Relaxed surfaces of Nb4O5N3 (Pmm2)

Miller indices refer to the conventional cell with roughly a = 3.8 Å, b = 4.1 Å, c = 9.9 Å. A slab's termination, or an adsorbate's site, needn't be the most stable one. Unless it was free, the lattice is the bulk crystal's, which may come from another functional.

A (001) slab with CO added as an adsorbate (CN6Nb8O11), relaxed in RPBE with the first 12 atoms held:
26
Lattice="3.8688 4.1251 0 -3.8688 4.1251 0 0 0 23.1627" pbc="T T F"
O 0 2.063 6.193
O 0 6.188 6.193
Nb -1.934 2.063 6.773
Nb 1.934 2.063 6.773
N -1.934 4.125 6.968
N 1.934 4.125 6.968
N -1.934 2.063 8.702
N 1.934 2.063 8.702
Nb -1.934 4.125 8.88
Nb 1.934 4.125 8.88
O 0 0 9.57
O 0 4.125 9.57
O 1.929 4.057 11.26
O -1.94 4.193 11.26
Nb 0.089 0.104 11.742
Nb 0.089 4.022 11.742
N -0.176 2.063 11.879
N 0.009 6.188 12.015
O 3.799 4.098 13.788
O -0.068 4.154 13.789
Nb 0.044 2.064 13.946
Nb 0.038 6.189 13.855
O 1.878 2.063 14.392
O 1.864 6.19 14.428
C -0.168 2.069 16.314
O -0.348 2.074 17.445

A (001) slab with CO added as an adsorbate (CN6Nb8O11), relaxed in RPBE with the first 14 atoms held:
26
Lattice="3.8688 4.1251 0 -3.8688 4.1251 0 0 0 23.1627" pbc="T T F"
O -1.934 2.063 6.131
O 1.934 2.063 6.131
Nb 0 2.063 6.708
Nb 0 6.188 6.708
O 0 0 6.866
O 0 4.125 6.866
N 0 2.063 8.586
N 0 6.188 8.586
Nb 0 0 8.976
Nb 0 4.125 8.976
O -1.934 4.125 9.398
O 1.934 4.125 9.398
O 0 0 11.092
O 0 4.125 11.092
Nb -1.935 4.143 11.787
Nb 1.934 4.108 11.787
N -1.933 2.062 11.961
N 1.934 2.063 11.978
N -1.934 4.129 13.702
N 1.936 4.121 13.702
Nb -1.932 2.063 13.873
Nb 1.931 2.063 13.928
O -0.016 2.065 14.462
O 0.019 6.188 14.464
C -1.751 6.093 16.7
O -1.477 6.02 17.803
